Relaxed structures: Pnma GeS(100) on R-3m Sb2Te2Se(0001)

2 cells of GeS(100) on 2 of Sb2Te2Se(0001), with [001] along [1-210]; the film is strained by +1.0% and −4.8% in the plane and +0.8% along its normal. The learned potential PET-MAD placed the film on the substrate, for up to three pairs of terminations. DFT then relaxed up to 6 Å on each side of the interface, with the rest of the substrate held and the rest of the film rigid, and the same atoms of each slab alone.

The strained slab of Pnma GeS(100) alone (20 Ge and 20 S atoms), relaxed in r2SCAN+rVV10:
40
Lattice="4.1991 0 0 0 7.273 0 0 0 38.4" pbc="T T F"
Ge 0.545 0.816 7.207
Ge 0.546 4.451 7.208
S 2.142 2.632 7.486
S 2.14 6.27 7.488
S 0.052 0.813 9.557
S 0.051 4.451 9.558
Ge 2.655 2.631 9.844
Ge 2.654 6.268 9.845
Ge 1.76 0.8 12.561
Ge 1.76 4.437 12.561
S 0.169 2.623 12.845
S 0.169 6.26 12.845
S 2.268 0.801 14.947
S 2.268 4.438 14.947
Ge 3.857 2.614 15.232
Ge 3.857 6.251 15.232
Ge 0.634 0.853 17.857
Ge 0.634 4.489 17.857
S 2.222 2.667 18.142
S 2.222 6.303 18.142
S 0.127 0.845 20.239
S 0.127 4.481 20.239
Ge 2.737 2.667 20.526
Ge 2.737 6.304 20.526
Ge 1.76 0.8 23.166
Ge 1.76 4.437 23.166
S 0.169 2.623 23.45
S 0.169 6.26 23.45
S 2.268 0.801 25.552
S 2.268 4.438 25.552
Ge 3.857 2.614 25.836
Ge 3.857 6.251 25.836
Ge 0.54 0.821 28.593
Ge 0.54 4.457 28.593
S 2.135 2.635 28.874
S 2.135 6.272 28.874
S 0.024 0.816 30.943
S 0.024 4.452 30.943
Ge 2.626 2.632 31.234
Ge 2.626 6.269 31.234
